Relaxed structures: Al0.0625Ga0.9375As0.375P0.625/In0.0625Al0.9375As0.125P0.875 on GaAs(001)

Each layer is strained to the substrate's lattice, and an alloy is one quasirandom cell.

A superlattice of the two layers (Al24As11Ga22In2P37), relaxed in r2SCAN:
96
Lattice="7.9917 0 0 0 7.9917 0 0 0 32.2971" pbc="T T T"
Ga 7.986 3.999 0.692
Ga 4.01 7.961 0.73
Al 7.976 7.986 0.697
Ga 4 4.029 0.75
P 1.988 3.998 2.022
P 6.002 3.998 2.048
P 1.993 7.99 2.006
P 5.997 7.989 2.048
Ga 1.998 1.996 3.333
Ga 2.021 5.997 3.321
Ga 5.993 1.999 3.372
Ga 5.962 5.993 3.359
P 0.019 1.998 4.676
P 3.976 2 4.669
As 0.014 5.995 4.718
P 3.973 5.992 4.674
Ga 3.947 0.004 5.99
Ga 0.05 0.061 6.049
Ga 3.946 3.993 5.992
Ga 0.051 3.936 6.05
P 2.014 0.017 7.381
As 5.98 0.019 7.379
P 2.016 3.98 7.384
As 5.978 3.978 7.382
Ga 2.05 1.998 8.727
Ga 2 5.995 8.682
Ga 5.943 1.997 8.808
Ga 5.996 5.996 8.758
As 0.021 1.994 10.137
P 3.976 1.992 10.123
As 0.022 6.001 10.139
As 3.978 6 10.123
Ga 3.981 0.054 11.495
Ga 3.984 3.943 11.467
Ga 0.011 3.994 11.543
Al 0.016 0.006 11.559
P 5.972 0.02 12.819
P 2.036 3.983 12.827
P 5.956 3.983 12.801
P 2.022 0.02 12.863
Ga 2.082 5.981 14.133
Ga 5.914 5.992 14.1
Ga 2.025 2.02 14.188
Ga 5.97 2.009 14.157
P 7.98 2.086 15.441
As 7.981 5.903 15.404
P 4.01 1.993 15.544
P 4.012 6.001 15.538
Al 4.004 0.003 16.889
In 7.988 0.022 16.89
Al 4.043 3.994 16.852
Al 7.944 3.965 16.86
As 1.996 3.998 18.222
P 5.995 3.997 18.235
P 2.095 7.986 18.306
P 5.9 7.987 18.315
Al 1.977 1.97 19.606
Al 6.013 2.006 19.578
Al 2.009 6.019 19.631
Al 5.983 5.982 19.602
P 7.985 1.989 20.934
P 7.986 6 20.93
As 4.002 2.002 20.968
P 4.002 5.989 20.951
Al 0 3.998 22.259
Al 3.995 4.041 22.301
Al 4 7.947 22.314
Al 7.985 7.987 22.273
P 2 4.003 23.592
P 5.991 4.003 23.59
P 1.989 7.983 23.617
P 6.001 7.983 23.615
Al 2.012 2.012 24.918
Al 5.978 2.005 24.91
Al 2.006 5.979 24.929
Al 5.984 5.985 24.92
P 7.985 2.084 26.187
P 7.985 5.904 26.186
P 4.001 1.989 26.271
P 4.001 6.001 26.273
Al 3.998 -0.001 27.629
Al 4.035 3.994 27.588
Al 7.95 4.001 27.577
In -0.001 7.983 27.619
As 1.991 4.004 28.958
P 5.999 4.004 28.953
P 2.092 7.982 29.049
P 5.9 7.983 29.046
Al 1.965 1.975 30.336
Al 6.023 2.015 30.292
Al 5.978 5.976 30.334
Al 2.013 6.014 30.378
As 4.007 2.012 31.673
P 7.977 1.99 31.66
P 4.008 5.981 31.692
P 7.978 5.998 31.657
